Relaxed structures: Pd3Al

In Pd3Al, one Pd atom in 24 (site 1 of 3) was replaced by Zn or Au. All runs used one cell of 32 atoms, in which the atoms and the lattice relaxed.

Zn substituting for Pd (site 1 of 3) in Pd3Al (P4/mbm), 1 in 24, relaxed in PBEsol:
{"group": "I4", "cell": {"a": 7.684, "c": 15.454}, "sites": [["Al", "8c", 0.2397, 0.2404, 0.3677], ["Al", "8c", 0.2475, 0.2501, 0.6318], ["Pd", "2a", 0, 0, 0.1208], ["Pd", "2a", 0, 0, 0.3767], ["Pd", "2a", 0, 0, 0.6261], ["Pd", "4b", 0, 0.5, 0.1226], ["Pd", "4b", 0, 0.5, 0.3774], ["Pd", "8c", 0.0053, 0.2506, 0.2481], ["Pd", "8c", 0.0057, 0.2479, 0.7551], ["Pd", "8c", 0.0567, 0.7499, 0.5011], ["Pd", "8c", 0.0598, 0.7536, 0.996], ["Zn", "2a", 0, 0, 0.8773]]}

Zn substituting for Pd (site 1 of 3) in Pd3Al (P4/mbm), 1 in 24, relaxed in r2SCAN (doubtful):
{"group": "I4", "cell": {"a": 7.743, "c": 15.488}, "sites": [["Al", "8c", 0.2391, 0.2395, 0.3671], ["Al", "8c", 0.2471, 0.2502, 0.6323], ["Pd", "2a", 0, 0, 0.1205], ["Pd", "2a", 0, 0, 0.3768], ["Pd", "2a", 0, 0, 0.6262], ["Pd", "4b", 0, 0.5, 0.1223], ["Pd", "4b", 0, 0.5, 0.3778], ["Pd", "8c", 0.006, 0.2506, 0.2479], ["Pd", "8c", 0.0063, 0.2478, 0.7556], ["Pd", "8c", 0.0598, 0.7501, 0.5013], ["Pd", "8c", 0.0632, 0.7542, 0.9955], ["Zn", "2a", 0, 0, 0.8772]]}

Au substituting for Pd (site 1 of 3) in Pd3Al (P4/mbm), 1 in 24, relaxed in PBEsol:
{"group": "I4", "cell": {"a": 7.655, "c": 15.675}, "sites": [["Al", "8c", 0.2439, 0.2453, 0.368], ["Al", "8c", 0.2494, 0.7503, 0.632], ["Au", "2a", 0, 0, 0.8774], ["Pd", "2a", 0, 0, 0.1225], ["Pd", "2a", 0, 0, 0.377], ["Pd", "2a", 0, 0, 0.6234], ["Pd", "4b", 0, 0.5, 0.1231], ["Pd", "4b", 0, 0.5, 0.3769], ["Pd", "8c", 0.0115, 0.2498, 0.2494], ["Pd", "8c", 0.0123, 0.2508, 0.7501], ["Pd", "8c", 0.0599, 0.7498, 0.5003], ["Pd", "8c", 0.0621, 0.7492, 0.0001]]}

Au substituting for Pd (site 1 of 3) in Pd3Al (P4/mbm), 1 in 24, relaxed in r2SCAN (doubtful):
{"group": "I4", "cell": {"a": 7.709, "c": 15.744}, "sites": [["Al", "8c", 0.2435, 0.2448, 0.3679], ["Al", "8c", 0.2494, 0.7503, 0.632], ["Au", "2a", 0, 0, 0.8774], ["Pd", "2a", 0, 0, 0.1224], ["Pd", "2a", 0, 0, 0.377], ["Pd", "2a", 0, 0, 0.6235], ["Pd", "4b", 0, 0.5, 0.123], ["Pd", "4b", 0, 0.5, 0.377], ["Pd", "8c", 0.0144, 0.2498, 0.2494], ["Pd", "8c", 0.0153, 0.2508, 0.7502], ["Pd", "8c", 0.0622, 0.7498, 0.5003], ["Pd", "8c", 0.0648, 0.7493, 0.0001]]}
